Relaxed structures: Fm-3m YSb(100) on Fm-3m Au(100)

4 cells of YSb(100) on 9 of Au(100), with [01-1] along [011]; the film is strained by −0.4% and −0.4% in the plane and +0.3% along its normal. The learned potential PET-MAD placed the film on the substrate, for up to three pairs of terminations. DFT then relaxed up to 6 Å on each side of the interface, with the rest of the substrate held and the rest of the film rigid, and the same atoms of each slab alone.

The interface (54 Au, 16 Sb and 16 Y atoms), relaxed in r2SCAN+rVV10:
86
Lattice="8.722 0 0 0 8.722 0 0 0 35.84" pbc="T T F"
Au 1.456 1.448 6.824
Au 4.364 1.448 6.824
Au 7.271 1.448 6.824
Au 1.456 4.355 6.824
Au 4.364 4.355 6.824
Au 7.271 4.355 6.824
Au 1.456 7.262 6.824
Au 4.364 7.262 6.824
Au 7.271 7.262 6.824
Au 0.001 2.9 8.861
Au 2.908 2.9 8.861
Au 5.816 2.9 8.861
Au 0.001 5.807 8.861
Au 2.908 5.807 8.861
Au 5.816 5.807 8.861
Au 0.001 8.715 8.861
Au 2.908 8.715 8.861
Au 5.816 8.715 8.861
Au 1.46 1.457 10.929
Au 4.368 1.457 10.929
Au 7.275 1.457 10.929
Au 1.46 4.364 10.929
Au 4.368 4.364 10.929
Au 7.275 4.364 10.929
Au 1.46 7.271 10.929
Au 4.368 7.271 10.929
Au 7.275 7.271 10.929
Au 0.028 0.021 12.945
Au 5.805 0.021 12.946
Au 0.028 5.798 12.944
Au 5.805 5.798 12.945
Au 2.916 0.022 12.962
Au 0.03 2.911 12.962
Au 2.916 2.912 13.011
Au 5.804 2.911 12.962
Au 2.916 5.796 12.962
Au 7.282 7.266 14.836
Au 7.282 1.512 14.981
Au 7.282 4.311 14.988
Au 1.517 7.266 14.987
Au 4.316 7.266 14.982
Au 1.479 1.467 15.076
Au 4.357 1.47 15.072
Au 4.361 4.349 15.079
Au 1.477 4.35 15.082
Au 5.857 5.849 16.921
Au 8.703 5.847 16.931
Au 5.858 8.692 16.902
Au 8.7 8.692 16.915
Au 2.924 2.901 17.113
Au 2.921 0.03 17.187
Au 0.056 2.905 17.188
Au 5.794 2.905 17.187
Au 2.922 5.768 17.188
Sb 7.303 7.234 19.292
Sb 7.296 2.883 19.54
Sb 2.936 7.245 19.54
Y 0.8 0.747 19.582
Y 5.078 0.741 19.581
Y 0.809 5.01 19.585
Y 5.069 5.016 19.584
Sb 2.942 2.875 19.764
Y 7.303 7.234 22.596
Sb 0.75 0.684 22.689
Sb 5.134 0.683 22.688
Y 2.942 2.874 22.73
Y 7.303 2.876 22.656
Sb 0.752 5.065 22.691
Sb 5.131 5.066 22.69
Y 2.942 7.237 22.656
Sb 2.942 2.873 25.731
Sb 7.303 2.873 25.731
Sb 2.942 7.234 25.731
Sb 7.303 7.234 25.731
Y 0.763 0.692 25.813
Y 5.124 0.692 25.813
Y 0.763 5.053 25.813
Y 5.124 5.053 25.813
Y 2.94 2.875 28.723
Y 7.301 2.875 28.723
Y 2.94 7.236 28.723
Y 7.301 7.236 28.723
Sb 0.76 0.693 28.977
Sb 5.121 0.693 28.977
Sb 0.76 5.054 28.977
Sb 5.121 5.054 28.977

The strained slab of Fm-3m YSb(100) alone (16 Sb and 16 Y atoms), relaxed in r2SCAN+rVV10:
32
Lattice="8.722 0 0 0 8.722 0 0 0 23.04" pbc="T T F"
Sb 2.949 2.865 6.758
Sb 7.31 2.865 6.758
Sb 2.949 7.226 6.758
Sb 7.31 7.226 6.758
Y 0.769 0.684 6.996
Y 5.13 0.684 6.996
Y 0.769 5.045 6.996
Y 5.13 5.045 6.996
Y 2.951 2.862 9.918
Y 7.312 2.862 9.918
Y 2.951 7.223 9.918
Y 7.312 7.223 9.918
Sb 0.771 0.682 10.012
Sb 5.132 0.682 10.012
Sb 0.771 5.043 10.012
Sb 5.132 5.043 10.012
Sb 2.954 2.859 13.025
Sb 7.314 2.859 13.025
Sb 2.954 7.22 13.025
Sb 7.314 7.22 13.025
Y 0.775 0.677 13.107
Y 5.136 0.677 13.107
Y 0.775 5.039 13.107
Y 5.136 5.039 13.107
Y 2.951 2.861 16.016
Y 7.312 2.861 16.016
Y 2.951 7.222 16.016
Y 7.312 7.222 16.016
Sb 0.772 0.679 16.271
Sb 5.133 0.679 16.271
Sb 0.772 5.04 16.271
Sb 5.133 5.04 16.271
